Relaxed crystal structures

AcIr2 (Fd-3m), relaxed in r2SCAN:
{"group": "Fd-3m", "origin": 2, "cell": {"a": 7.838}, "sites": [["Ac", "8a", 0.125, 0.125, 0.125], ["Ir", "16d", 0.5, 0.5, 0.5]]}

HfV2 (Fd-3m), relaxed in r2SCAN:
{"group": "Fd-3m", "origin": 2, "cell": {"a": 7.361}, "sites": [["Hf", "8a", 0.125, 0.125, 0.125], ["V", "16d", 0.5, 0.5, 0.5]]}
